Relaxed structures: I41md NbAs(001) on R-3c LaAlO3(01-12)

5 cells of NbAs(001) on 2 of LaAlO3(01-12), with [120] along [2-201]; the film is strained by −2.0% and −2.2% in the plane and +2.4% along its normal. The learned potential PET-MAD placed the film on the substrate, for up to three pairs of terminations. DFT then relaxed up to 6 Å on each side of the interface, with the rest of the substrate held and the rest of the film rigid, and the same atoms of each slab alone.

The interface (20 Al, 20 As, 20 La, 20 Nb and 60 O atoms), relaxed in r2SCAN+rVV10:
140
Lattice="5.3394 5.3496 0 -5.3394 5.3496 0 0 0 44.8" pbc="T T F"
O -0.032 0.325 6.942
O -0.032 5.674 6.942
La -0.033 2.429 7.215
La -0.033 7.779 7.215
O -1.373 3.921 8.725
O 1.272 3.896 8.735
Al -0.04 5.266 8.735
O 1.272 9.245 8.735
O -1.373 9.271 8.725
Al -0.04 10.616 8.735
O -1.364 1.41 8.978
O 1.316 1.389 8.976
O 1.316 6.739 8.976
O -1.364 6.76 8.978
Al -2.706 2.71 9.059
Al 2.634 2.71 9.059
O -0.031 5.194 10.706
La -2.716 5.379 10.675
La 2.624 5.379 10.675
O -0.031 10.543 10.706
La -0.044 2.684 10.8
O -2.698 2.849 10.828
O 2.642 2.849 10.828
La -0.044 8.033 10.8
O 1.229 1.413 12.548
O -1.441 6.612 12.548
O 3.899 6.612 12.548
O 1.229 6.762 12.548
Al 2.639 2.675 12.654
Al -0.031 5.35 12.654
Al 5.309 5.35 12.654
Al 2.639 8.024 12.654
O -1.29 3.937 12.76
O -3.96 4.087 12.76
O 1.38 4.087 12.76
O -1.29 9.287 12.76
O -0.025 0.15 14.544
La -0.025 2.675 14.544
La -2.695 5.35 14.544
La 2.644 5.35 14.544
O -0.025 5.5 14.544
O -2.695 7.874 14.544
O 2.644 7.874 14.544
La -0.025 8.024 14.544
O 1.239 3.937 16.327
O -1.431 4.087 16.327
O 3.909 4.087 16.327
O 1.239 9.287 16.327
Al 2.649 2.675 16.433
Al -0.02 5.35 16.433
Al 5.319 5.35 16.433
Al 2.649 8.024 16.433
O -1.28 1.413 16.539
O -3.949 6.612 16.539
O 1.39 6.612 16.539
O -1.28 6.762 16.539
La -0.015 2.675 18.323
O -2.685 2.825 18.323
O 2.654 2.825 18.323
O -0.015 5.199 18.323
La -2.685 5.35 18.323
La 2.654 5.35 18.323
La -0.015 8.024 18.323
O -0.015 10.549 18.323
O 1.249 1.413 20.106
O -1.42 6.612 20.106
O 3.919 6.612 20.106
O 1.249 6.762 20.106
Al 2.667 2.688 20.186
Al 5.324 5.339 20.211
Al -0.007 5.351 20.217
Al 2.654 8.022 20.195
O -1.277 3.944 20.323
O -3.936 4.093 20.326
O 1.394 4.091 20.315
O -1.266 9.29 20.278
La 0.002 2.665 22.038
O -2.639 7.961 22.049
O -0.045 0.086 22.127
O 0.012 5.483 22.144
O 2.63 7.844 22.058
La 0 8.022 22.064
La -2.666 5.347 22.181
La 2.666 5.329 22.202
O -1.346 3.947 23.831
Al -2.656 8.021 23.846
Al 2.653 7.991 23.846
O 1.338 1.401 23.925
O 1.313 9.293 23.913
O 1.314 3.968 23.966
Al -5.304 5.365 24.036
O -1.321 9.337 24.016
O -1.323 1.383 24.079
Al -0.047 5.367 24.067
O -1.318 6.773 24.057
O 1.312 6.73 24.165
La 0.009 2.662 25.575
La -0.001 8.084 25.704
O -0.342 5.117 25.991
O -5.022 5.428 25.98
Nb -1.048 4.909 27.779
Nb -4.358 5.705 27.786
Nb 2.223 3.652 28.135
Nb 3.028 6.951 28.105
Nb -0.046 7.981 28.471
As -0.05 2.625 28.843
As -3.164 3.787 28.989
As 4.233 4.883 29.005
As 1.027 5.736 29.014
As -2.255 6.815 28.994
Nb 1.544 2.092 30.942
Nb -1.623 3.173 30.943
Nb 2.632 5.307 31.003
Nb -0.577 6.371 30.989
Nb 0.498 9.591 30.982
As -0.572 1.037 31.998
As 0.496 4.227 31.999
As -2.71 5.307 32.006
As 1.57 7.449 32.004
As -1.647 8.515 32.005
Nb -0.038 2.632 33.979
Nb -3.242 3.702 33.979
Nb 4.233 4.772 33.979
Nb 1.03 5.842 33.979
Nb -2.174 6.912 33.979
As 2.097 3.701 34.992
As -1.106 4.77 34.992
As -4.31 5.84 34.992
As 3.165 6.91 34.992
As -0.039 7.98 34.992
Nb -0.572 1.022 36.992
Nb 0.496 4.231 36.992
Nb -2.708 5.301 36.992
Nb 1.564 7.441 36.992
Nb -1.64 8.511 36.992
As 1.562 2.091 37.972
As -1.642 3.161 37.972
As 2.63 5.301 37.972
As -0.574 6.371 37.972
As 0.494 9.581 37.972

The strained slab of I41md NbAs(001) alone (20 As and 20 Nb atoms), relaxed in r2SCAN+rVV10:
40
Lattice="5.3394 5.3496 0 -5.3394 5.3496 0 0 0 23.04" pbc="T T F"
Nb 2.108 3.691 6.531
Nb -1.096 4.761 6.531
Nb -4.3 5.831 6.531
Nb 3.175 6.901 6.531
Nb -0.028 7.971 6.531
As -0.028 2.621 7.434
As -3.232 3.691 7.434
As 4.243 4.761 7.434
As 1.04 5.831 7.434
As -2.164 6.901 7.434
Nb 1.574 2.086 9.42
Nb -1.63 3.156 9.42
Nb 2.642 5.296 9.42
Nb -0.562 6.366 9.42
Nb 0.506 9.576 9.42
As -0.562 1.016 10.443
As 0.506 4.226 10.443
As -2.698 5.296 10.443
As 1.574 7.436 10.443
As -1.63 8.506 10.443
Nb -0.028 2.622 12.414
Nb -3.232 3.691 12.414
Nb 4.243 4.761 12.414
Nb 1.04 5.831 12.414
Nb -2.164 6.901 12.414
As 2.107 3.69 13.427
As -1.096 4.76 13.427
As -4.3 5.83 13.427
As 3.175 6.9 13.427
As -0.028 7.97 13.427
Nb -0.562 1.011 15.427
Nb 0.506 4.221 15.427
Nb -2.697 5.291 15.427
Nb 1.574 7.431 15.427
Nb -1.63 8.501 15.427
As 1.572 2.081 16.407
As -1.632 3.151 16.407
As 2.64 5.291 16.407
As -0.564 6.361 16.407
As 0.504 9.571 16.407
